Relaxed structures: Pnma NiSi(001) on P63/mmc Mg(0001)

5 cells of NiSi(001) on 10 of Mg(0001), with [1-20] along [5-4-10]; the film is strained by +1.5% and −0.9% in the plane and −0.1% along its normal. The learned potential PET-MAD placed the film on the substrate, for up to three pairs of terminations. DFT then relaxed up to 6 Å on each side of the interface, with the rest of the substrate held and the rest of the film rigid, and the same atoms of each slab alone.

The interface (50 Mg, 50 Ni and 50 Si atoms), relaxed in r2SCAN+rVV10:
150
Lattice="-1.5709 8.1625 0 -9.4253 -5.4417 0 0 0 38.4" pbc="T T F"
Mg -7.854 -4.534 6.768
Mg -9.425 -1.814 6.768
Mg -6.283 -1.814 6.768
Mg -3.142 -1.814 6.768
Mg -7.854 0.907 6.768
Mg -4.713 0.907 6.768
Mg -1.571 0.907 6.768
Mg -6.283 3.628 6.768
Mg -3.142 3.628 6.768
Mg -1.571 6.349 6.768
Mg -9.424 -3.629 9.384
Mg -7.853 -0.908 9.384
Mg -4.711 -0.908 9.384
Mg -9.424 1.813 9.384
Mg -6.282 1.813 9.384
Mg -3.14 1.813 9.384
Mg -7.853 4.534 9.384
Mg -4.711 4.534 9.384
Mg -1.57 4.534 9.384
Mg -3.14 7.254 9.384
Mg -7.854 -4.535 11.981
Mg -9.425 -1.814 11.981
Mg -6.284 -1.814 11.981
Mg -3.142 -1.814 11.981
Mg -7.854 0.907 11.981
Mg -4.713 0.907 11.981
Mg -1.571 0.907 11.981
Mg -6.284 3.628 11.981
Mg -3.142 3.628 11.981
Mg -1.571 6.349 11.981
Mg -9.593 -3.48 14.423
Mg -4.662 -1.07 14.432
Mg -6.263 1.732 14.521
Mg -1.608 4.692 14.46
Mg -9.5 1.91 14.577
Mg -4.721 4.399 14.562
Mg -1.566 -0.834 14.725
Mg -7.9 4.502 14.731
Mg -7.865 -0.886 14.898
Mg -3.23 1.725 14.874
Mg -8.526 -3.983 17.021
Mg -5.248 -0.064 17.044
Mg -7.837 2.078 17.039
Mg -1.846 3.483 17.037
Mg -4.34 5.844 17.067
Mg -1.398 6.502 17.63
Mg -4.927 2.836 17.752
Mg -5.714 -3.035 17.94
Mg -2.211 0.607 18.01
Mg -8.216 -0.957 18.087
Si -0.496 2.516 19.044
Si -4.05 -1.306 19.147
Si -6.546 0.988 19.086
Si -9.387 2.738 19.201
Si -3.293 4.394 19.17
Ni -7.745 -3.175 19.617
Ni -4.381 0.837 19.623
Ni -7.143 3.102 19.589
Ni -1.049 4.654 19.586
Ni -3.335 6.626 19.592
Ni -6.209 -1.017 20.233
Ni -2.486 2.545 20.233
Ni -0.303 0.61 20.309
Ni -8.526 0.935 20.282
Ni -5.228 4.913 20.289
Si -8.476 -1.296 20.839
Si -5.033 2.674 20.752
Si -1.456 6.479 20.832
Si -5.934 -3.3 20.92
Si -2.518 0.319 20.856
Si -8.458 -3.699 21.813
Si -4.998 0.172 21.759
Si -7.516 2.305 21.769
Si -1.543 3.916 21.763
Si -4.039 6.08 21.792
Ni -4.829 -2.092 22.403
Ni -7.313 0.013 22.392
Ni -1.385 1.647 22.413
Ni -9.837 2.208 22.401
Ni -3.863 3.815 22.364
Ni -9.068 -1.869 23.04
Ni -3.085 -0.253 23.043
Ni -5.621 1.965 23.026
Ni -2.125 5.734 23.049
Ni -8.098 4.105 23.075
Si -3.27 2.035 23.649
Si -5.758 4.232 23.642
Si -6.721 -1.768 23.666
Si -0.744 -0.143 23.655
Si -9.213 0.406 23.651
Si -4.22 -1.487 24.566
Si -6.733 0.69 24.566
Si -0.764 2.322 24.566
Si -9.247 2.866 24.566
Si -3.277 4.499 24.566
Ni -7.846 -3.014 25.158
Ni -4.39 0.795 25.158
Ni -6.903 2.972 25.158
Ni -0.934 4.605 25.158
Ni -3.447 6.781 25.158
Ni -6.118 -1.109 25.841
Ni -0.149 0.523 25.841
Ni -8.632 1.067 25.841
Ni -2.662 2.7 25.841
Ni -5.176 4.877 25.841
Si -5.948 -3.39 26.431
Si -8.461 -1.213 26.431
Si -2.492 0.419 26.431
Si -5.005 2.596 26.431
Si -1.55 6.405 26.431
Si -8.443 -3.666 27.338
Si -4.987 0.143 27.338
Si -7.5 2.319 27.338
Si -1.531 3.952 27.338
Si -4.045 6.128 27.338
Ni -4.815 -2.132 27.936
Ni -7.329 0.045 27.936
Ni -1.359 1.677 27.936
Ni -9.842 2.221 27.936
Ni -3.873 3.854 27.936
Ni -9.07 -1.877 28.598
Ni -3.1 -0.244 28.598
Ni -5.614 1.932 28.598
Ni -8.127 4.109 28.598
Ni -2.158 5.742 28.598
Si -6.737 -1.781 29.151
Si -0.768 -0.149 29.151
Si -9.251 0.395 29.151
Si -3.281 2.028 29.151
Si -5.795 4.205 29.151
Si -4.225 -1.492 30.162
Si -6.738 0.685 30.162
Si -0.769 2.317 30.162
Si -9.252 2.861 30.162
Si -3.282 4.494 30.162
Ni -7.878 -3.05 30.639
Ni -4.422 0.759 30.639
Ni -6.935 2.936 30.639
Ni -0.966 4.569 30.639
Ni -3.479 6.745 30.639
Ni -6.186 -1.179 31.304
Ni -0.216 0.454 31.304
Ni -8.699 0.998 31.304
Ni -2.73 2.63 31.304
Ni -5.243 4.807 31.304
Si -5.931 -3.376 31.72
Si -8.444 -1.199 31.72
Si -2.475 0.433 31.72
Si -4.988 2.61 31.72
Si -1.533 6.419 31.72

The strained slab of Pnma NiSi(001) alone (50 Ni and 50 Si atoms), relaxed in r2SCAN+rVV10:
100
Lattice="-1.5709 8.1625 0 -9.4253 -5.4417 0 0 0 25.92" pbc="T T F"
Si -3.953 -1.044 6.605
Si -8.932 3.153 6.575
Si -6.93 0.495 6.931
Si -0.871 2.037 7.029
Si -3.354 4.501 7.087
Ni -8.072 -2.988 7.237
Ni -6.846 2.737 7.242
Ni -3.429 6.699 7.237
Ni -4.721 0.947 7.285
Ni -0.946 4.321 7.312
Ni -9.295 -5.219 7.744
Ni -5.927 -1.288 7.788
Ni -8.851 1.217 7.812
Ni -5.446 5.134 7.757
Ni -2.734 2.639 7.99
Si -8.367 -1.074 8.299
Si -2.536 0.417 8.265
Si -7.612 4.67 8.332
Si -4.984 2.866 8.359
Si -1.565 6.219 8.434
Si -8.462 -3.757 9.336
Si -4.093 6.158 9.336
Si -5.006 0.091 9.364
Si -7.564 2.291 9.374
Si -1.546 3.881 9.47
Ni -7.317 0.038 9.923
Ni -1.331 1.604 9.9
Ni -4.835 -2.162 9.96
Ni -9.874 2.169 9.974
Ni -3.896 3.91 9.96
Ni -9.005 -1.911 10.612
Ni -3.096 -0.218 10.607
Ni -5.606 1.938 10.595
Ni -8.13 4.123 10.607
Ni -2.164 5.749 10.636
Si -6.705 -1.761 11.217
Si -0.754 -0.142 11.224
Si -9.224 0.381 11.212
Si -3.256 2.052 11.183
Si -5.789 4.214 11.222
Si -4.221 -1.489 12.126
Si -6.734 0.687 12.126
Si -0.764 2.32 12.126
Si -9.247 2.864 12.126
Si -3.278 4.497 12.126
Ni -7.846 -3.016 12.718
Ni -4.39 0.793 12.718
Ni -6.904 2.97 12.718
Ni -0.934 4.602 12.718
Ni -3.448 6.779 12.718
Ni -6.119 -1.112 13.401
Ni -0.149 0.521 13.401
Ni -8.632 1.065 13.401
Ni -2.663 2.698 13.401
Ni -5.176 4.874 13.401
Si -5.949 -3.393 13.992
Si -8.462 -1.216 13.992
Si -2.493 0.417 13.992
Si -5.006 2.593 13.992
Si -1.55 6.402 13.992
Si -8.444 -3.669 14.899
Si -4.988 0.14 14.899
Si -7.501 2.317 14.899
Si -1.532 3.949 14.899
Si -4.045 6.126 14.899
Ni -4.816 -2.135 15.496
Ni -7.329 0.042 15.496
Ni -1.36 1.675 15.496
Ni -9.843 2.219 15.496
Ni -3.873 3.851 15.496
Ni -9.07 -1.879 16.158
Ni -3.101 -0.247 16.158
Ni -5.614 1.93 16.158
Ni -8.128 4.107 16.158
Ni -2.158 5.739 16.158
Si -6.738 -1.784 16.711
Si -0.768 -0.151 16.711
Si -9.251 0.393 16.711
Si -3.282 2.026 16.711
Si -5.795 4.202 16.711
Si -4.226 -1.495 17.722
Si -6.739 0.682 17.722
Si -0.77 2.315 17.722
Si -9.252 2.859 17.722
Si -3.283 4.491 17.722
Ni -7.878 -3.052 18.199
Ni -4.422 0.757 18.199
Ni -6.936 2.934 18.199
Ni -0.967 4.566 18.199
Ni -3.48 6.743 18.199
Ni -6.186 -1.181 18.864
Ni -0.217 0.451 18.864
Ni -8.7 0.996 18.864
Ni -2.73 2.628 18.864
Ni -5.244 4.805 18.864
Si -5.931 -3.378 19.28
Si -8.445 -1.202 19.28
Si -2.475 0.431 19.28
Si -4.989 2.607 19.28
Si -1.533 6.417 19.28
